Relaxed structures from a DFT study of the reaction SiCl2(g) → SiCl2* (addition to dangling bonds; one Si atom bonds to the bare site) at a bare C atom at a step's edge on otherwise H-covered 4H-SiC(0001) with bilayer steps

They can include metastable forms and reference structures, such as a clean host or a free molecule. Learned potentials proposed many of the starting structures, and made any amorphous part.

A slab (C80Cl2H63Si81, net moment 1 μB), relaxed in r2SCAN+rVV10 with the first 96 atoms held:
226
Lattice="12.2996 0 0 0 21.3035 0 0 0 22.5" pbc="T T F"
H 0 1.775 6
H 3.075 1.775 6
H 6.15 1.775 6
H 9.225 1.775 6
H 1.537 4.438 6
H 4.612 4.438 6
H 7.687 4.438 6
H 10.762 4.438 6
H 0 7.101 6
H 3.075 7.101 6
H 6.15 7.101 6
H 9.225 7.101 6
H 1.537 9.764 6
H 4.612 9.764 6
H 7.687 9.764 6
H 10.762 9.764 6
H 0 12.427 6
H 3.075 12.427 6
H 6.15 12.427 6
H 9.225 12.427 6
H 1.537 15.09 6
H 4.612 15.09 6
H 7.687 15.09 6
H 10.762 15.09 6
H 0 17.753 6
H 3.075 17.753 6
H 6.15 17.753 6
H 9.225 17.753 6
H 1.537 20.416 6
H 4.612 20.416 6
H 7.687 20.416 6
H 10.762 20.416 6
C 0 1.775 7.08
C 3.075 1.775 7.08
C 6.15 1.775 7.08
C 9.225 1.775 7.08
C 1.537 4.438 7.08
C 4.612 4.438 7.08
C 7.687 4.438 7.08
C 10.762 4.438 7.08
C 0 7.101 7.08
C 3.075 7.101 7.08
C 6.15 7.101 7.08
C 9.225 7.101 7.08
C 1.537 9.764 7.08
C 4.612 9.764 7.08
C 7.687 9.764 7.08
C 10.762 9.764 7.08
C 0 12.427 7.08
C 3.075 12.427 7.08
C 6.15 12.427 7.08
C 9.225 12.427 7.08
C 1.537 15.09 7.08
C 4.612 15.09 7.08
C 7.687 15.09 7.08
C 10.762 15.09 7.08
C 0 17.753 7.08
C 3.075 17.753 7.08
C 6.15 17.753 7.08
C 9.225 17.753 7.08
C 1.537 20.416 7.08
C 4.612 20.416 7.08
C 7.687 20.416 7.08
C 10.762 20.416 7.08
Si 0 0 7.707
Si 3.075 0 7.707
Si 6.15 0 7.707
Si 9.225 0 7.707
Si 1.537 2.663 7.707
Si 4.612 2.663 7.707
Si 7.687 2.663 7.707
Si 10.762 2.663 7.707
Si 0 5.326 7.707
Si 3.075 5.326 7.707
Si 6.15 5.326 7.707
Si 9.225 5.326 7.707
Si 1.537 7.989 7.707
Si 4.612 7.989 7.707
Si 7.687 7.989 7.707
Si 10.762 7.989 7.707
Si 0 10.652 7.707
Si 3.075 10.652 7.707
Si 6.15 10.652 7.707
Si 9.225 10.652 7.707
Si 1.537 13.315 7.707
Si 4.612 13.315 7.707
Si 7.687 13.315 7.707
Si 10.762 13.315 7.707
Si 0 15.978 7.707
Si 3.075 15.978 7.707
Si 6.15 15.978 7.707
Si 9.225 15.978 7.707
Si 1.537 18.641 7.707
Si 4.612 18.641 7.707
Si 7.687 18.641 7.707
Si 10.762 18.641 7.707
C 0 0.006 9.546
C 3.075 0.007 9.546
C 6.15 0.007 9.546
C 9.225 0.006 9.546
C 1.537 2.65 9.578
C 7.687 2.65 9.578
C 10.762 2.65 9.578
C 4.612 2.651 9.579
C 0 5.298 9.601
C 3.075 5.298 9.602
C 6.15 5.298 9.602
C 9.225 5.298 9.601
C 1.537 7.97 9.604
C 4.612 7.962 9.599
C 7.687 7.97 9.604
C 10.762 7.969 9.603
C 0 10.645 9.608
C 3.073 10.646 9.605
C 6.152 10.645 9.604
C 9.225 10.645 9.608
C 1.538 13.32 9.597
C 4.612 13.319 9.598
C 7.686 13.32 9.596
C 10.762 13.321 9.595
C 0.001 15.994 9.6
C 3.075 15.995 9.604
C 6.152 15.995 9.603
C 9.225 15.995 9.599
C 1.537 18.677 9.647
C 4.613 18.677 9.649
C 7.687 18.676 9.649
C 10.762 18.676 9.649
Si 0 1.756 10.172
Si 3.075 1.757 10.173
Si 6.15 1.757 10.173
Si 9.225 1.756 10.172
Si 1.537 4.401 10.231
Si 4.612 4.402 10.232
Si 7.688 4.401 10.231
Si 10.762 4.401 10.23
Si 0 7.067 10.235
Si 3.074 7.067 10.238
Si 6.151 7.068 10.238
Si 9.225 7.067 10.235
Si 1.537 9.745 10.245
Si 7.687 9.745 10.246
Si 10.762 9.745 10.244
Si 4.613 9.753 10.23
Si -0.001 12.428 10.207
Si 3.073 12.425 10.212
Si 6.152 12.423 10.212
Si 9.225 12.429 10.208
Si 1.535 15.099 10.217
Si 4.615 15.1 10.184
Si 7.692 15.099 10.218
Si 10.762 15.101 10.214
Si 0 17.773 10.245
Si 3.074 17.777 10.247
Si 6.15 17.776 10.249
Si 9.225 17.772 10.246
Si 1.537 20.498 10.258
Si 4.612 20.498 10.259
Si 7.687 20.497 10.258
Si 10.762 20.497 10.258
H 3.081 12.448 11.703
H 6.139 12.44 11.7
H -0.001 12.464 11.699
H 9.225 12.464 11.699
H 1.54 15.094 11.707
H 4.602 15.076 11.712
H 7.692 15.098 11.705
H 10.762 15.093 11.705
H 0.002 17.736 11.736
H 3.067 17.739 11.735
H 6.151 17.734 11.739
H 9.224 17.734 11.737
C 0 1.587 12.048
C 3.075 1.588 12.048
C 6.15 1.588 12.048
C 9.225 1.587 12.048
C 1.536 4.293 12.118
C 4.612 4.297 12.119
C 7.689 4.293 12.118
C 10.762 4.294 12.117
C 3.068 6.989 12.128
C 6.156 6.99 12.128
C 9.226 6.994 12.122
C 12.298 6.994 12.121
C 4.612 9.5 12.059
C 1.532 9.643 12.121
C 7.692 9.645 12.121
C 10.762 9.638 12.119
Si 1.538 0.52 12.348
Si 4.612 0.519 12.349
Si 7.687 0.52 12.348
Si 10.762 0.519 12.348
H 1.527 10.658 12.543
H 7.696 10.659 12.544
H 10.762 10.652 12.542
Si -0.001 3.362 12.72
Si 3.075 3.364 12.72
Si 6.15 3.365 12.72
Si 9.226 3.362 12.72
Si 1.532 6.083 12.738
Si 4.612 6.089 12.74
Si 7.693 6.083 12.739
Si 10.762 6.087 12.735
Si 3.064 8.781 12.761
Si 6.161 8.782 12.762
Si 9.226 8.772 12.751
Si 12.297 8.771 12.751
H 1.538 21.201 13.698
H 4.612 21.201 13.699
H 7.687 21.202 13.699
H 10.762 21.201 13.698
Si 4.245 14.749 13.859
H -0.001 3.351 14.21
H 3.074 3.352 14.21
H 6.151 3.352 14.21
H 9.226 3.351 14.21
H 1.528 6.09 14.23
H 4.612 6.095 14.231
H 7.697 6.09 14.23
H 10.762 6.094 14.226
H 3.082 8.79 14.25
H 9.227 8.773 14.241
H 12.298 8.772 14.241
Cl 6.212 14.115 14.231
H 6.143 8.791 14.25
Cl 4.411 16.793 14.296
